Relaxed structures: amorphous Si67B16Mg12Ge5 oxide

A learned potential made each cell by melting and quenching, and DFT then relaxed it at 0 K.

A cell of the glass, with its volume free (B6Ge2Mg4O65Si24), relaxed in r2SCAN+rVV10:
101
Lattice="11.3402 0 0 0 11.3402 0 0 0 11.3402" pbc="T T T"
Si 1.112 0.989 0.131
O 7.742 7.516 0.122
O 11.236 7.475 0.054
Si 7.786 0.304 0.257
O 0.317 10.948 0.5
O 4.032 5.338 0.766
O 6.591 3.612 1.073
O 9.119 11.258 1.117
O 6.494 0.353 1.258
O 3.751 2.816 1.427
O 1.507 1.549 1.614
Si 10.799 7.517 1.607
Si 10.547 10.659 1.639
Si 7.904 7.23 1.663
O 9.442 6.7 1.895
O 3.964 0.319 2.043
Si 3.776 4.344 1.99
O 10.571 9.081 1.995
Si 2.989 1.614 2.21
O 6.887 6.074 2.177
Si 6.536 4.534 2.377
Si 5.515 0.183 2.514
O 0.585 6.754 2.499
O 2.321 4.665 2.603
O 7.7 8.411 2.785
O 11.011 0.076 3.024
O 5.033 4.458 3.002
O 5.78 10.097 3.218
O 7.675 3.932 3.374
Si 1.45 5.754 3.399
O 5.821 1.328 3.648
O 2.892 1.955 3.784
Si 7.175 9.502 3.801
O 8.328 10.698 3.87
B 11.119 0.637 4.237
O 2.466 6.644 4.256
O 0.593 4.81 4.441
O 9.256 5.96 4.613
B 8.685 0.337 4.707
Si 8.261 4.65 4.676
O 0.86 1.215 4.837
B 2.086 1.84 4.862
O 9.976 0.691 5.067
Si 6.145 1.315 5.229
O 9.47 3.609 5.262
O 7.809 1.161 5.398
Ge 10.565 5.07 5.431
O 6.934 9.136 5.368
B 2.529 6.942 5.574
O 7.043 4.954 5.679
O 5.58 0.014 5.962
O 2.566 2.387 6.024
O 5.763 2.679 5.957
O 3.77 7.206 6.029
O 1.374 6.97 6.331
Si 6.084 9.91 6.535
Mg 9.178 2.128 6.629
Si 6.569 3.854 6.778
O 4.712 9.167 6.855
B 4.088 7.992 7.088
O 10.469 5.299 7.154
O 10.381 7.685 7.328
O 7.845 3.256 7.508
O 1.191 9.298 7.46
Si 2.556 1.965 7.58
B 9.727 6.502 7.599
Si 0.661 7.777 7.568
O 2.731 0.356 7.659
O 5.527 4.55 7.791
O 6.939 10.032 7.902
O 8.614 6.259 8.25
O 1.226 2.495 8.297
O 3.709 7.655 8.333
O 10.035 2.297 8.367
O 3.779 2.643 8.443
Ge 1.729 10.564 8.558
Mg 9.228 4.149 8.758
O 0.229 0.093 8.854
Si 4.669 3.917 8.978
O 0.929 7.098 9.007
Si 0.008 1.719 9.063
O 5.469 0.339 9.378
Si 6.315 10.359 9.407
O 3.755 5.072 9.567
Si 3.853 8.55 9.696
O 2.718 9.709 9.709
O 5.359 9.095 9.857
O 10.38 5.421 10.009
Mg 4.191 1.392 10.148
O 5.522 3.101 10.133
O 7.871 4.38 10.212
Mg 8.48 6.283 10.215
Si 0.319 6.318 10.317
O 7.57 10.525 10.452
O 2.432 0.872 10.593
O 0.057 1.967 10.675
Si 3.191 5.888 10.848
O 3.496 7.468 10.836
Si 7.023 3.237 10.904
O 7.804 1.806 10.952
O 1.616 5.549 10.958

A cell of the glass, with its volume free (B6Ge2Mg4O65Si24), relaxed in r2SCAN+rVV10:
101
Lattice="10.8054 0 0 0 10.8054 0 0 0 10.8054" pbc="T T T"
O 0.472 2.397 0.056
Si 7.23 4.153 0.103
Si 10.125 5.233 0.057
O 8.849 4.298 0.201
B 10.548 1.354 0.567
B 1.295 3.338 0.591
O 9.199 1.474 0.713
O 0.709 4.649 0.694
O 6.612 5.523 0.721
O 9.858 6.675 0.689
O 0.329 0.169 0.814
Si 5.512 6.756 0.817
Si 7.355 9.278 0.795
Si 1.613 10.009 0.753
O 6.883 2.738 0.853
O 2.571 3.289 0.98
O 0.862 8.572 1.038
O 8.923 9.025 1.145
O 7.047 0.016 1.255
Mg 2.646 5.304 1.283
O 6.361 8.097 1.333
Si 7.758 1.482 1.413
Si 10.179 8.063 1.439
O 4.277 6.204 1.64
O 2.815 10.421 1.752
O 1.174 1.724 3.042
O 7.966 1.837 2.987
Mg 2.754 2.822 2.954
O 2.057 4.841 3.035
O 10.229 7.696 3.011
O 3.246 8.328 3.197
Ge 3.476 10.16 3.395
O 5.317 9.884 3.508
O 10.211 10.537 3.749
O 8.11 6.165 3.831
O 3.851 1.161 3.851
O 6.049 7.352 3.876
B 6.758 6.219 3.964
O 8.01 9.136 3.961
Si 0.74 0.671 4.111
Si 9.601 6.692 4.09
O 4.248 3.523 4.249
O 10.496 5.358 4.171
Si 6.381 8.912 4.21
O 6.17 5.006 4.288
Si 1.305 5.309 4.323
B 4.76 4.774 4.389
Si 3.294 7.31 4.421
Si 7.698 1.915 4.546
O 1.844 10.27 4.515
O 4 5.884 4.575
O 1.71 6.888 4.811
Si 9.042 10.119 4.771
O 6.27 2.444 5.009
Si 4.647 1.93 5.122
O 8.038 0.498 5.21
O 8.725 2.989 5.318
O 0.204 1.502 5.434
O 1.639 4.24 5.48
O 9.804 7.582 5.461
O 3.689 8.327 5.627
Mg 0.894 8.623 5.816
O 6.341 8.964 5.821
O 5.183 0.516 5.996
Mg 7.279 4.387 5.994
Si 9.994 2.438 6.25
O 9.907 9.912 6.251
O 3.68 2.351 6.402
B 1.147 4.225 6.738
O 8.705 5.416 6.739
Si 5.876 10.159 6.805
O 0.005 3.562 7.045
O 5.724 4.516 7.02
Ge 9.358 6.91 7.103
Si 3.693 8.463 7.218
O 9.311 1.507 7.395
O 2.244 9.202 7.506
Si 9.997 0.074 7.641
O 0.299 7.224 7.64
B 3.92 1.869 7.673
O 1.741 4.985 7.7
O 7.161 10.435 7.739
O 3.776 6.981 7.781
O 4.812 9.428 7.811
O 0.711 0.332 8.042
O 8.233 7.923 7.952
O 3.195 0.845 8.213
O 4.869 2.418 8.479
Si 5.42 3.955 8.457
Si 2.116 10.538 8.514
Si 1.016 6.081 8.63
Si 7.95 9.354 8.655
O 9.391 10.063 8.887
O 4.239 4.798 9.252
O 10.488 5.487 9.307
Si 3.832 6.343 9.257
O 6.762 4.003 9.381
O 2.213 6.46 9.718
O 7.159 9.161 10.008
O 2.176 9.992 10.024
O 4.887 7.174 10.144

A cell of the glass, with its volume free (B6GeMg5O64Si24), relaxed in r2SCAN+rVV10:
100
Lattice="11.3266 0 0 0 11.3266 0 0 0 11.3266" pbc="T T T"
Mg 6.466 4.264 0.078
O 7.216 2.277 0.312
O 2.577 2.951 0.394
Si 9.234 5.683 0.473
O 5.457 7.409 0.741
Mg 3.818 4.44 0.97
O 9.665 6.994 1.368
O 9.57 4.409 1.453
O 1.7 0.924 1.645
O 8.901 0.898 1.804
Si 7.545 1.755 1.835
Si 1.899 2.568 1.79
O 3.301 6.203 1.763
O 0.431 3.176 1.892
O 5.589 4.188 1.89
B 10.897 7.076 1.952
Si 4.519 7.25 2.052
O 0.431 8.045 2.098
O 6.244 0.966 2.425
Si 10.765 4.288 2.511
O 0.133 5.778 2.536
O 3.889 8.682 2.572
O 7.803 3.076 2.708
Mg 1.769 6.849 2.792
O 10.999 11.101 2.887
Si 1.21 0.149 3.03
O 2.839 3.069 3.039
Si 9.528 0.304 3.192
Si 6.486 3.874 3.206
O 2.007 10.148 3.332
O 5.234 6.784 3.415
O 8.538 10.419 3.605
Si 5.647 1.202 3.943
Si 3.132 9.181 3.909
O 10.506 3.853 4.021
O 4.053 1.005 4.121
O 6.936 5.113 4.141
O 1.486 1.273 4.182
O 5.798 2.789 4.22
O 9.537 1.423 4.349
Si 2.876 2.105 4.416
O 2.437 7.743 4.541
Si 5.697 5.992 4.726
O 6.488 0.223 4.904
Si 7.619 10.383 4.925
O 6.849 8.975 5.051
Si 10.131 2.734 5.152
O 3.862 9.87 5.175
O 4.639 4.933 5.333
O 3.071 3.006 5.75
O 8.865 3.433 5.914
O 6.001 6.988 5.939
B 2.108 7.885 5.934
B 6.857 8.039 6.038
O 11.25 2.386 6.19
O 8.655 10.531 6.163
O 1.729 9.139 6.305
Si 4.333 3.805 6.46
Si 2.943 10.266 6.524
O 2.265 0.349 6.695
O 8.394 5.925 6.669
O 2.262 6.893 6.839
O 5.343 2.566 6.853
O 7.708 8.116 7.106
O 7.659 1.283 7.245
Si 8.66 4.403 7.159
Mg 0.67 1.153 7.386
B 8.415 7.022 7.506
Si 8.532 11.289 7.558
Si 6.641 2.407 7.788
O 3.863 9.814 7.796
O 7.332 3.862 7.932
O 4.267 4.62 7.868
O 10.04 0.41 8.061
O 9.857 4.483 8.253
O 0.356 6.343 8.453
Si 1.823 6.967 8.456
O 9.168 7.024 8.64
O 7.857 10.366 8.688
Si 10.27 5.865 9.022
O 1.81 8.455 9.074
B 10.209 1.2 9.235
O 6.372 1.906 9.318
Si 4.309 5.457 9.276
O 2.786 6.025 9.356
O 5.295 6.775 9.398
Ge 3.047 9.689 9.376
O 0.15 1.568 9.466
O 9.048 1.51 9.931
B 7.246 10.062 9.881
O 2.443 11.155 9.941
O 6.789 8.823 10.164
Si 7.487 1.313 10.338
O 4.719 4.542 10.542
Si 5.452 7.969 10.515
O 4.191 8.974 10.483
O 10.358 5.643 10.602
Mg 1.709 1.35 10.686
O 7.13 11.116 10.778
O 7.769 5.579 11.249

A cell of the glass, with its volume free (B6Ge2Mg4O65Si24), relaxed in r2SCAN+rVV10:
101
Lattice="11.3998 0 0 0 11.3998 0 0 0 11.3998" pbc="T T T"
Ge 5.995 9.785 0.012
O 7.149 1.788 0.179
O 8.808 6.559 0.238
O 1.043 4.738 0.35
O 6.905 8.363 0.34
O 9.887 8.943 0.453
O 5.55 3.782 0.636
Si 1.284 6.268 0.579
Si 10.087 10.456 0.9
Si 9.84 7.453 1.145
Mg 0.329 3.243 1.183
O 11.337 6.933 1.237
O 2.144 2.216 1.345
Si 6.343 2.573 1.376
O 6.223 10.76 1.41
O 2.538 6.561 1.579
O 0.106 10.898 1.632
O 10.065 2.815 1.918
O 5.199 1.671 2.107
O 9.287 10.634 2.406
O 7.413 2.982 2.482
O 4.71 7.752 2.514
Si 5.27 0.018 2.582
O 6.685 6.415 2.645
O 9.178 7.532 2.62
O 3.727 11.139 2.677
Mg 3.172 1.562 2.821
Si 3.217 7.287 2.84
Si 8.947 3.373 2.885
O 8.955 4.988 2.944
B 6.045 7.654 2.907
Si 10.813 10.851 3.123
Si 8.194 6.372 3.242
O 2.245 8.528 3.236
O 6.721 8.629 3.481
Mg 7.74 10.185 3.712
O 11.256 9.51 3.884
O 6.153 11.328 3.907
O 10.858 0.753 4.045
O 3.233 6.337 4.157
O 9.151 2.776 4.404
Si 1.365 9.156 4.403
O 1.946 10.596 4.844
O 3.688 4.176 4.883
O 8.123 6.542 4.851
Si 9.634 1.363 4.991
O 3.026 1.64 4.971
O 8.465 0.255 5.08
B 3.46 5.496 5.179
O 10.618 7.013 5.514
Mg 6.586 0.721 5.575
O 1.292 8.154 5.673
Si 2.514 0.313 5.816
O 5.758 2.382 5.784
Ge 4.149 2.826 5.901
Si 9.074 7.233 5.905
O 8.82 8.879 5.977
B 0.454 7.145 6.066
O 10.331 1.613 6.446
O 3.434 5.91 6.495
O 3.837 11.143 6.54
O 1.408 0.744 6.91
O 10.796 10.446 6.914
O 0.86 6.246 7.002
Si 11.246 0.573 7.274
Si 9.419 9.69 7.272
O 8.701 6.65 7.379
O 5.917 11.208 7.501
O 3.62 2.775 7.584
Si 2.336 6.092 7.673
B 4.535 11.101 7.691
O 8.377 10.761 7.871
B 8.742 7.497 8.448
O 9.649 8.554 8.416
O 2.683 7.421 8.529
O 2.278 4.773 8.604
Si 7.089 11.275 8.672
O 11.04 0.786 8.847
O 3.996 10.976 8.917
O 7.286 1.433 8.987
Si 3.329 3.602 8.962
O 7.813 7.411 9.412
O 4.656 4.308 9.567
B 2.111 7.908 9.683
O 2.079 9.284 9.828
O 7.214 3.869 9.98
O 6.747 10.425 9.968
O 2.767 2.573 10.066
Si 7.779 2.382 10.202
O 9.395 2.426 10.181
Si 3.213 10.354 10.204
Si 10.512 1.276 10.272
Si 5.858 4.513 10.616
O 1.573 7.093 10.601
O 6.182 6.055 10.889
Si 7.432 7.065 10.933
O 2.537 0.176 10.998
O 0.414 1.854 11.037
O 9.81 0.031 11.062
O 4.311 9.547 11.084
Si 2.065 1.698 11.222

A cell of the glass, with its volume free (B6Ge2Mg4O65Si24), relaxed in r2SCAN+rVV10:
101
Lattice="11.2934 0 0 0 11.2934 0 0 0 11.2934" pbc="T T T"
O 3.874 5.241 0.119
O 8.216 5.756 0.107
Mg 1.164 10.281 0.177
Si 6.27 1.983 0.433
O 3.054 10.503 0.455
O 5.871 3.575 0.619
O 2.407 3.224 0.681
Si 1.271 2.092 0.91
O 11.15 2.848 1.214
Si 2.78 4.721 1.269
O 9.898 7.42 1.318
O 1.601 5.728 1.441
Si 8.458 6.806 1.364
O 7.186 7.835 1.377
O 9.338 0.827 1.547
O 1.169 8.929 1.591
O 6.751 1.319 1.809
Mg 0.384 7.1 1.792
O 7.717 10.099 1.761
B 6.862 9.044 1.905
Si 10.015 2.188 2.137
Si 7.95 0.324 2.234
O 1.703 1.266 2.259
O 8.826 3.254 2.295
O 5.681 9.247 2.578
O 3.637 4.521 2.688
O 8.209 5.847 2.653
O 4.278 7.014 3.08
Si 1.635 9.24 3.086
Si 8.939 4.556 3.27
O 10.753 1.674 3.534
Si 4.622 8.523 3.549
O 3.208 9.349 3.532
Si 0.863 0.846 3.561
O 0.804 10.522 3.649
O 10.457 4.744 3.708
O 8.119 0.475 3.833
Si 3.905 5.631 3.831
O 1.046 7.864 3.841
O 7.999 4.147 4.546
O 2.521 5.82 4.695
O 1.613 1.332 4.891
O 5.09 5.347 4.925
O 5.287 8.359 5.041
Si 1.524 6.998 5.136
Mg 11.217 4.162 5.342
Si 7.645 0.399 5.355
O 4.124 0.856 5.536
O 6.736 10.389 5.505
O 6.669 1.654 5.763
O 0.205 6.274 5.75
Si 2.573 0.703 5.993
Si 8.377 4.143 6.091
B 10.213 6.421 6.212
O 2.229 7.925 6.241
Si 6.085 9.13 6.221
O 8.9 0.322 6.362
Si 5.184 1.762 6.379
O 4.681 3.321 6.388
Si 5.422 4.756 6.386
O 9.573 5.227 6.377
O 9.275 2.853 6.469
O 9.644 7.584 6.531
O 2.195 10.517 6.47
O 1.127 3.701 6.643
O 6.985 4.539 6.817
O 7.258 8.371 7.06
O 2.357 1.672 7.288
Si 1.886 9.138 7.253
O 4.996 9.531 7.33
Si 9.489 1.475 7.364
B 1.857 3.045 7.469
O 4.913 5.765 7.584
O 0.331 9.039 7.648
Si 8.659 7.975 7.768
O 10.956 1.216 7.85
O 5.058 1.365 7.938
O 8.437 1.602 8.601
O 2.81 9.008 8.583
O 2.439 3.415 8.67
O 8.298 6.653 8.661
O 9.491 9.037 8.678
B 10.847 9.422 8.74
Ge 3.741 2.18 8.834
B 5.235 6.326 8.765
Si 4.426 9.069 8.762
O 4.986 7.576 9.145
Mg 0.848 0.676 9.218
O 8.258 3.855 9.263
B 8.035 2.491 9.529
O 3.066 0.756 9.629
O 4.822 3.317 9.614
O 0.136 10.122 9.736
Ge 7.837 5.443 9.792
O 5.951 5.526 9.808
O 4.883 10.095 9.895
O 7.478 2.016 10.662
Si 4.011 11.205 10.743
Si 5.039 4.37 10.78
O 0.929 0.998 11.1
O 5.044 1.068 11.228

A cell of the glass, with its volume free (B4Ge2Mg5O63Si24), relaxed in r2SCAN+rVV10:
98
Lattice="10.9746 0 0 0 10.9746 0 0 0 10.9746" pbc="T T T"
Si 8.763 6.71 0.069
O 2.68 5.779 0.304
O 10.285 10.398 0.261
Si 9.767 0.945 0.402
O 5.999 1.434 0.396
O 4.827 9.978 0.601
O 0.233 1.661 0.754
O 2.769 2.471 0.788
Si 1.267 2.956 0.92
Mg 1.292 10.811 0.952
O 5.011 6.442 1.323
O 3.087 8.174 1.378
O 8.688 1.326 1.536
Si 3.419 6.597 1.469
Mg 9.708 8.992 1.572
O 9.026 6.54 1.66
Ge 6.973 1.439 1.891
Si 4.046 9.395 1.871
O 7.853 9.245 1.97
O 0.854 3.591 2.361
O 2.867 10.425 2.409
O 0.424 9.757 2.492
O 6.624 2.984 2.577
O 2.823 6.066 2.885
O 5.21 9.023 2.92
Si 8.56 5.857 3.042
O 6.537 0.27 3.091
O 4.491 4.447 3.124
O 9.406 4.501 3.132
Si 6.758 9.601 3.053
O 7.002 5.448 3.251
Si 10.714 3.669 3.516
Si 6.035 4.155 3.502
Si 1.679 9.866 3.517
B 3.43 5.132 3.653
O 10.166 2.174 3.886
O 8.99 7.022 4.088
O 2.075 8.64 4.403
O 1.529 0.25 4.492
O 7.233 9.062 4.523
O 0.38 4.425 4.793
O 2.976 4.904 4.931
O 5.941 3.743 5.064
Si 8.139 7.898 5.149
Si 9.816 1.686 5.381
O 9.187 0.182 5.598
B 0.855 0.331 5.646
Si 1.565 4.958 5.724
O 7.245 6.811 5.909
O 8.791 2.762 5.997
O 0.304 1.509 6.113
O 9.214 8.578 6.163
Mg 1.809 8.443 6.274
O 0.443 10.126 6.324
O 1.221 6.432 6.381
Si 5.388 3.935 6.566
Si 9.783 10.001 6.598
O 4.064 3.102 6.979
O 1.632 4.008 7.028
O 5.261 5.504 6.967
Si 6.528 6.468 7.294
O 3.415 8.233 7.316
Si 8.013 2.716 7.421
O 6.554 3.324 7.476
O 10.071 5.811 7.732
O 3.067 10.548 7.732
O 7.751 1.164 7.766
Si 2.742 3.238 7.892
Si 0.47 6.638 7.869
O 6.144 7.874 7.981
O 0.413 8.219 8.04
B 3.693 9.334 7.957
O 9.412 10.225 8.223
O 7.555 5.717 8.273
O 2.113 1.849 8.411
O 8.962 3.508 8.452
Si 8.977 5.101 8.689
Si 8.29 0.259 8.955
Si 2.725 0.488 9.034
B 5.216 8.012 8.964
O 4.65 9.323 9.035
O 1.34 6.033 9.069
O 3.09 4.078 9.266
O 4.21 1.016 9.643
Mg 10.765 9.241 9.607
O 7.05 10.469 9.671
O 4.87 7.017 9.801
O 9.099 1.25 9.938
O 1.778 10.65 10.042
Si 1.985 4.998 10.081
O 9.287 5.398 10.236
Ge 5.483 10.953 10.338
O 5.582 4.482 10.641
O 0.871 4.007 10.711
O 9.655 7.995 10.691
Mg 4.476 2.913 10.854
Si 5.707 6.042 10.863
O 7.167 6.761 10.857
